Relaxed structures from a DFT study of the asymmetric 50° grain boundary (-3 0 1)/(-5 -1 8) in C11b MoSi2

They can include metastable forms and reference structures, such as a clean host or a free molecule. Learned potentials proposed many of the starting structures, and made any amorphous part.

A form of the boundary (58 Mo and 116 Si atoms), relaxed in r2SCAN:
174
Lattice="6.3998 0 -0.0042 -1.5868 11.848 0.01 2.2353 5.119 31.4405" pbc="T T T"
Si 0.002 1.279 0.177
Si 3.202 1.278 0.176
Mo 0.005 3.877 0.53
Mo 3.204 3.876 0.533
Si 0.006 6.477 0.882
Si 3.211 6.476 0.882
Si 0.01 9.033 1.229
Si 3.21 9.035 1.229
Mo 0.01 11.634 1.577
Mo 3.212 11.632 1.59
Si 1.598 2.381 1.95
Si 4.808 2.381 1.952
Si 1.606 4.935 2.288
Si 4.808 4.933 2.299
Mo 1.61 7.542 2.636
Mo 4.805 7.536 2.633
Si 1.603 10.142 2.998
Si 4.812 10.139 2.99
Si 3.189 0.852 3.344
Si 6.401 0.848 3.363
Mo 0.013 3.446 3.692
Mo 3.201 3.443 3.708
Si 0.028 6.044 4.043
Si 3.205 6.045 4.045
Si 0.025 8.611 4.404
Si 3.203 8.623 4.379
Mo 0.017 11.2 4.722
Mo 3.2 11.211 4.769
Si 4.793 1.953 5.137
Si 1.592 1.96 5.173
Si 1.65 4.509 5.482
Si 4.77 4.501 5.485
Mo 4.808 7.107 5.739
Mo 1.638 7.113 5.816
Si 4.777 9.685 6.134
Si 1.607 9.644 6.265
Si 1.584 12.265 6.423
Si 4.79 12.278 6.548
Mo 6.384 3.067 6.783
Mo 3.185 3.008 6.92
Si 0.027 5.677 6.994
Si 3.257 5.617 7.115
Si 3.349 8.234 7.572
Si -0.064 8.131 7.766
Mo -0.079 10.702 7.764
Mo 3.171 10.828 7.931
Si 4.995 1.671 8.278
Si 1.27 2.37 8.742
Si 1.312 12.531 8.846
Si 6.384 4.57 9.05
Mo 2.168 6.561 9.13
Si 2.724 4.214 9.239
Mo 4.685 8.679 9.704
Si 4.858 11.168 9.663
Si 4.632 6.183 9.918
Mo 0.754 10.632 10.337
Si 0.633 8.142 10.38
Si 4.693 3.294 10.477
Mo 3.145 12.69 10.666
Si 0.801 5.624 11.031
Si 3.076 10.08 11.069
Mo 0.7 3.021 11.204
Si 3.057 7.594 11.344
Si 5.612 12.269 11.617
Mo 3.128 4.952 11.685
Si 5.527 9.617 11.959
Si 3.064 2.351 12.086
Mo 5.501 7.02 12.266
Si 1.552 11.662 12.465
Si 5.509 4.457 12.631
Mo 1.518 9.06 12.881
Si 3.936 13.715 12.954
Si 1.519 6.531 13.213
Mo 3.924 11.142 13.355
Si 1.515 3.913 13.477
Si 3.896 8.553 13.692
Mo -0.076 13.194 13.885
Si 3.923 5.951 14.02
Si -0.081 10.606 14.239
Mo 3.902 3.38 14.381
Si 6.307 8.003 14.565
Si 2.322 12.653 14.761
Mo 6.307 5.423 14.916
Si 2.328 10.055 15.097
Si 6.293 2.846 15.281
Mo 2.319 7.464 15.461
Si 4.726 12.101 15.628
Si 2.302 4.89 15.81
Mo 4.709 9.527 15.977
Si 0.735 14.145 16.157
Si 4.699 6.936 16.341
Mo 0.72 11.568 16.522
Si 4.706 4.338 16.677
Si 0.721 8.988 16.873
Mo 3.126 13.611 17.057
Si 7.109 6.385 17.199
Si 3.104 11.04 17.418
Mo 7.104 3.797 17.553
Si 3.132 8.438 17.746
Si 5.513 13.078 17.961
Mo 3.104 5.848 18.083
Si 5.508 10.46 18.225
Si 3.092 3.275 18.484
Mo 5.509 7.931 18.557
Si 1.519 12.534 18.807
Si 5.475 5.329 18.973
Mo 1.527 9.971 19.172
Si 3.963 14.639 19.352
Si 1.501 7.373 19.479
Si 1.416 4.722 19.821
Mo 3.9 12.038 19.753
Si 3.971 9.397 20.094
Mo 6.328 13.97 20.234
Si 3.952 6.911 20.369
Si 6.227 11.366 20.407
Mo 3.883 4.301 20.772
Si 2.335 13.697 20.961
Mo 6.273 6.358 21.101
Si 6.394 8.849 21.058
Si 2.395 10.808 21.52
Mo 2.342 8.312 21.734
Si 2.17 5.823 21.775
Si 4.304 12.777 22.199
Mo 4.86 10.43 22.309
Si 0.644 12.421 22.389
Si 5.716 4.459 22.592
Si 5.757 14.621 22.696
Si 2.033 15.32 23.16
Mo 3.857 6.163 23.507
Mo 7.106 6.289 23.674
Si 7.092 8.86 23.672
Si 3.679 8.757 23.866
Si 3.77 11.373 24.323
Si 7.001 11.314 24.444
Mo 3.843 13.983 24.518
Mo 0.644 13.924 24.655
Si 2.238 4.713 24.89
Si 5.443 4.726 25.015
Si 5.421 7.347 25.174
Si 2.251 7.306 25.304
Mo 5.39 9.878 25.622
Mo 2.219 9.884 25.699
Si 2.258 12.49 25.953
Si 5.378 12.482 25.956
Si 2.235 15.038 26.301
Si 5.435 15.031 26.265
Mo 3.828 5.78 26.669
Mo 7.011 5.791 26.716
Si 7.003 8.38 27.034
Si 3.825 8.368 27.059
Si 3.823 10.946 27.393
Si 6.999 10.947 27.395
Mo 3.826 13.548 27.73
Mo 7.015 13.545 27.746
Si 0.627 16.143 28.075
Si 3.839 16.139 28.094
Si 5.425 6.849 28.44
Si 2.215 6.851 28.448
Mo 5.418 9.449 28.802
Mo 2.222 9.455 28.805
Si 2.219 12.058 29.139
Si 5.421 12.056 29.15
Si 2.22 14.61 29.486
Si 5.43 14.609 29.488
Mo 3.816 5.359 29.848
Mo 7.017 5.357 29.861
Si 3.818 7.956 30.209
Si 7.018 7.958 30.209
Si 3.817 10.515 30.556
Si 7.022 10.514 30.556
Mo 3.823 13.115 30.905
Mo 7.023 13.114 30.908
Si 3.826 15.712 31.262
Si 7.026 15.712 31.261
